Relaxed structures: Fm-3m CaS(100) on Cmcm InPO4(010)

7 cells of CaS(100) on 3 of InPO4(010), with [013] along [10-1]; the film is strained by +0.7% and −4.8% in the plane and +0.9% along its normal. The learned potential PET-MAD placed the film on the substrate, for up to three pairs of terminations. DFT then relaxed up to 6 Å on each side of the interface, with the rest of the substrate held and the rest of the film rigid, and the same atoms of each slab alone.

The interface (49 Ca, 30 In, 120 O, 30 P and 49 S atoms), relaxed in r2SCAN+rVV10:
278
Lattice="5.3292 6.7833 0 -10.6585 6.7833 0 0 0 53.76" pbc="T T F"
O -1.929 3.789 7.397
O -7.265 6.385 7.393
O -1.935 6.385 7.393
O 3.394 6.385 7.393
O -7.258 10.573 7.397
O -1.929 10.573 7.397
P -7.77 5.087 8.028
P -2.441 5.087 8.028
P 2.889 5.087 8.028
O -4.024 5.084 8.281
O 1.306 5.084 8.281
O -4.024 11.868 8.281
In -0.274 3.429 8.935
In -5.604 6.747 8.934
In -0.275 6.747 8.934
In 5.054 6.747 8.934
In -5.603 10.212 8.935
In -0.274 10.212 8.935
O -1.515 1.696 9.14
O 1.202 1.693 9.089
O -6.845 8.479 9.14
O -4.128 8.476 9.089
O -1.515 8.479 9.14
O 1.202 8.476 9.089
O -6.961 5.09 9.397
O -1.632 5.09 9.397
O 3.697 5.09 9.397
P -8.157 8.478 10.02
P -2.828 8.478 10.02
P 2.501 8.478 10.02
O -2.782 2.973 10.819
O -8.111 7.201 10.82
O -2.782 7.201 10.82
O 2.547 7.201 10.82
O -8.111 9.756 10.819
O -2.782 9.756 10.819
O -5.293 3.777 10.976
O 0.037 3.777 10.976
O -5.294 6.397 10.975
O 0.035 6.397 10.975
O -5.293 10.56 10.976
O -5.294 13.181 10.975
P -5.323 5.087 11.737
P 0.006 5.087 11.737
P -5.323 11.87 11.737
O -6.602 5.088 12.642
O -4.056 5.088 12.642
O -1.273 5.088 12.642
O 1.273 5.088 12.642
O -6.602 11.871 12.642
O -4.056 11.871 12.642
In -2.665 3.392 12.877
In 2.665 3.392 12.877
In -7.994 6.783 12.877
In -2.665 6.783 12.877
In 2.665 6.783 12.877
In -2.665 10.175 12.877
O -1.273 1.696 13.112
O 1.273 1.696 13.112
O -6.602 8.479 13.112
O -4.056 8.479 13.112
O -1.273 8.479 13.112
O 1.273 8.479 13.112
P 0 1.696 14.021
P -5.329 8.479 14.021
P 0 8.479 14.021
O 0 0.405 14.808
O 0 2.986 14.808
O -5.329 7.189 14.808
O 0 7.189 14.808
O -5.329 9.77 14.808
O 0 9.77 14.808
O -2.665 3.797 14.919
O 2.665 3.797 14.919
O -7.994 6.378 14.919
O -2.665 6.378 14.919
O 2.665 6.378 14.919
O -2.665 10.58 14.919
P -7.994 5.087 15.705
P -2.665 5.087 15.705
P 2.665 5.088 15.705
O -6.721 5.088 16.614
O -3.937 5.088 16.614
O -1.392 5.088 16.614
O 1.392 5.088 16.614
O 3.937 5.087 16.614
O -3.937 11.871 16.614
In 0 0 16.849
In -5.329 3.392 16.849
In 0 3.392 16.849
In -5.329 6.783 16.849
In 0 6.783 16.849
In -5.329 10.175 16.849
O -1.392 1.696 17.084
O -9.267 8.479 17.084
O -6.721 8.479 17.084
O -3.937 8.479 17.084
O -1.392 8.479 17.084
O 1.392 8.479 17.084
P -2.665 1.696 17.993
P -7.994 8.479 17.993
P -2.665 8.479 17.993
O -2.665 2.986 18.78
O -7.994 7.189 18.78
O -2.665 7.189 18.78
O 2.665 7.189 18.78
O -7.994 9.77 18.78
O -2.665 9.769 18.78
O -5.329 3.797 18.891
O 0 3.797 18.891
O -5.329 6.378 18.891
O 0 6.378 18.891
O -5.329 10.58 18.891
O -5.329 13.161 18.891
P -5.329 5.088 19.678
P 0 5.088 19.678
P -5.329 11.871 19.678
O -6.602 5.088 20.587
O -4.056 5.088 20.587
O -1.273 5.088 20.587
O 1.273 5.088 20.587
O -6.602 11.871 20.587
O -4.056 11.871 20.587
In -2.665 3.392 20.822
In 2.665 3.392 20.822
In -7.994 6.783 20.822
In -2.665 6.783 20.822
In 2.665 6.783 20.822
In -2.665 10.175 20.822
O -1.273 1.696 21.057
O 1.273 1.696 21.057
O -6.602 8.479 21.057
O -4.056 8.479 21.057
O -1.273 8.479 21.057
O 1.273 8.479 21.057
P 0.008 1.671 21.948
P -5.339 8.464 21.948
P -0.003 8.429 22
O -5.389 7.111 22.628
O 0.045 0.339 22.663
O 0.033 3 22.679
O -0.012 7.058 22.671
O -5.378 9.78 22.698
O 2.618 3.693 22.917
O -2.579 3.763 22.865
O 2.611 6.248 22.872
O -2.746 6.327 22.857
O -8.037 6.411 22.884
O -2.681 10.618 22.863
O -0.006 9.55 23.028
P -2.696 5.046 23.656
P 2.648 4.983 23.698
P -8.026 5.119 23.662
O -1.602 1.492 24.25
O -3.836 8.414 24.31
O -3.993 4.922 24.522
O 1.353 5.031 24.649
O -6.746 5.108 24.565
O -1.391 5.17 24.563
O -6.701 11.77 24.585
O -3.998 11.876 24.58
In -0.165 3.349 24.684
In -5.298 6.701 24.66
In 0.053 6.782 24.709
In 5.251 6.766 24.732
In -5.241 10.076 24.756
O -6.657 8.391 24.924
O 1.273 1.746 24.982
In -0.147 10.128 25.145
O -1.526 8.16 25.409
O 1.457 8.328 25.513
P -2.279 1.649 25.63
P -3.091 8.228 25.659
P -7.999 8.47 25.823
O -1.809 3.04 26.092
O -3.715 6.935 26.229
O 3.683 7.284 26.44
O -3.526 9.494 26.415
O -8.105 7.132 26.497
O -7.843 9.796 26.506
S -6.079 3.922 27.434
Ca -4.213 5.668 28.538
S -5.104 11.819 28.649
S 1.639 5.997 28.731
Ca -8.274 6.696 28.68
Ca -3.628 9.443 28.715
Ca -7.478 10.385 28.68
S -1.983 7.083 28.837
Ca 3.953 7.452 28.784
S -5.86 7.941 28.819
Ca 0.315 8.403 28.814
S 0.843 2.186 28.888
Ca -0.616 4.545 28.933
S -2.868 3.143 28.952
S -4.425 5.548 31.561
Ca 1.69 6.018 31.629
S -8.182 6.475 31.594
Ca -2.127 7.007 31.633
Ca -5.913 7.98 31.592
S 0.139 8.494 31.648
S -3.594 9.464 31.586
S -7.446 10.391 31.632
Ca -5.17 11.846 31.574
Ca 0.922 2.148 31.651
Ca -2.882 3.127 31.674
S -0.601 4.593 31.71
S 3.966 7.459 31.668
Ca -1.337 10.899 31.81
S 0.929 2.159 34.504
S -2.878 3.128 34.504
Ca -0.594 4.582 34.504
Ca -4.4 5.551 34.504
S 1.69 6.036 34.504
Ca -8.207 6.52 34.504
S -2.116 7.005 34.504
Ca 3.974 7.489 34.504
S -5.923 7.974 34.504
Ca 0.168 8.458 34.504
Ca -3.639 9.427 34.504
Ca -7.446 10.396 34.504
S -1.355 10.881 34.504
S -5.162 11.85 34.504
Ca 0.929 2.159 37.373
Ca -2.878 3.128 37.373
S -0.594 4.582 37.373
S -4.4 5.551 37.373
Ca 1.69 6.036 37.373
S -8.207 6.52 37.373
Ca -2.116 7.005 37.373
S 3.974 7.489 37.373
Ca -5.923 7.974 37.373
S 0.168 8.458 37.373
S -3.639 9.427 37.373
S -7.446 10.396 37.373
Ca -1.355 10.881 37.373
Ca -5.162 11.85 37.373
S 0.929 2.159 40.241
S -2.878 3.128 40.241
Ca -0.594 4.582 40.241
Ca -4.4 5.551 40.241
S 1.69 6.036 40.241
Ca -8.207 6.52 40.241
S -2.116 7.005 40.241
Ca 3.974 7.489 40.241
S -5.923 7.974 40.241
Ca 0.168 8.458 40.241
Ca -3.639 9.427 40.241
Ca -7.446 10.396 40.241
S -1.355 10.881 40.241
S -5.162 11.85 40.241
Ca 0.932 2.16 43.116
Ca -2.875 3.129 43.116
S -0.59 4.583 43.083
S -4.396 5.553 43.083
Ca 1.693 6.036 43.116
S -8.203 6.522 43.083
Ca -2.113 7.005 43.116
S 3.978 7.491 43.083
Ca -5.92 7.974 43.116
S 0.171 8.46 43.083
S -3.635 9.429 43.083
S -7.442 10.398 43.083
Ca -1.352 10.881 43.116
Ca -5.159 11.85 43.116
Ca -0.59 4.581 45.9
Ca -4.397 5.55 45.9
Ca -8.203 6.519 45.9
Ca 3.978 7.488 45.9
Ca 0.171 8.457 45.9
Ca -3.636 9.426 45.9
Ca -7.442 10.395 45.9
S 0.933 2.159 45.984
S -2.873 3.128 45.984
S 1.694 6.035 45.984
S -2.112 7.004 45.984
S -5.919 7.973 45.984
S -1.351 10.88 45.984
S -5.157 11.849 45.984

The strained slab of Fm-3m CaS(100) alone (49 Ca and 49 S atoms), relaxed in r2SCAN+rVV10:
98
Lattice="5.3292 6.7833 0 -10.6585 6.7833 0 0 0 30.24" pbc="T T F"
S 0.77 2.091 6.507
S -3.036 3.06 6.507
S 1.532 5.967 6.507
S -2.275 6.936 6.507
S -6.081 7.905 6.507
S -1.513 10.812 6.507
S -5.32 11.781 6.507
Ca -0.752 4.513 6.603
Ca -4.559 5.482 6.603
Ca -8.365 6.451 6.603
Ca 3.816 7.42 6.603
Ca 0.009 8.389 6.603
Ca -3.798 9.358 6.603
Ca -7.604 10.328 6.603
Ca 0.77 2.091 9.38
Ca -3.037 3.06 9.38
S -0.753 4.514 9.402
S -4.56 5.483 9.402
Ca 1.531 5.967 9.38
S -8.366 6.452 9.403
Ca -2.276 6.936 9.38
S 3.815 7.421 9.402
Ca -6.082 7.905 9.38
S 0.008 8.39 9.402
S -3.798 9.359 9.402
S -7.605 10.328 9.402
Ca -1.514 10.812 9.38
Ca -5.321 11.782 9.38
S 0.769 2.092 12.25
S -3.037 3.061 12.25
Ca -0.753 4.514 12.25
Ca -4.56 5.484 12.25
S 1.531 5.968 12.25
Ca -8.367 6.453 12.25
S -2.276 6.937 12.25
Ca 3.814 7.422 12.25
S -6.083 7.906 12.25
Ca 0.008 8.391 12.25
Ca -3.799 9.36 12.25
Ca -7.605 10.329 12.25
S -1.515 10.813 12.25
S -5.321 11.782 12.25
Ca 0.769 2.092 15.118
Ca -3.037 3.061 15.118
S -0.753 4.514 15.118
S -4.56 5.484 15.118
Ca 1.531 5.968 15.118
S -8.367 6.453 15.118
Ca -2.276 6.937 15.118
S 3.814 7.422 15.118
Ca -6.083 7.906 15.118
S 0.008 8.391 15.118
S -3.799 9.36 15.118
S -7.605 10.329 15.118
Ca -1.515 10.813 15.118
Ca -5.321 11.782 15.118
S 0.769 2.092 17.987
S -3.037 3.061 17.987
Ca -0.753 4.514 17.987
Ca -4.56 5.484 17.987
S 1.531 5.968 17.987
Ca -8.367 6.453 17.987
S -2.276 6.937 17.987
Ca 3.814 7.422 17.987
S -6.083 7.906 17.987
Ca 0.008 8.391 17.987
Ca -3.799 9.36 17.987
Ca -7.605 10.329 17.987
S -1.515 10.813 17.987
S -5.321 11.782 17.987
S -0.749 4.516 20.829
S -4.556 5.485 20.829
S -8.363 6.454 20.829
S 3.818 7.423 20.829
S 0.012 8.392 20.829
S -3.795 9.361 20.829
S -7.601 10.33 20.829
Ca 0.772 2.092 20.861
Ca -3.034 3.062 20.861
Ca 1.534 5.969 20.861
Ca -2.273 6.938 20.861
Ca -6.08 7.907 20.861
Ca -1.512 10.814 20.861
Ca -5.318 11.783 20.861
Ca -0.75 4.514 23.645
Ca -4.556 5.483 23.645
Ca -8.363 6.452 23.645
Ca 3.818 7.421 23.645
Ca 0.012 8.39 23.645
Ca -3.795 9.359 23.645
Ca -7.602 10.328 23.645
S 0.773 2.091 23.73
S -3.033 3.061 23.73
S 1.535 5.968 23.73
S -2.272 6.937 23.73
S -6.078 7.906 23.73
S -1.51 10.813 23.73
S -5.317 11.782 23.73
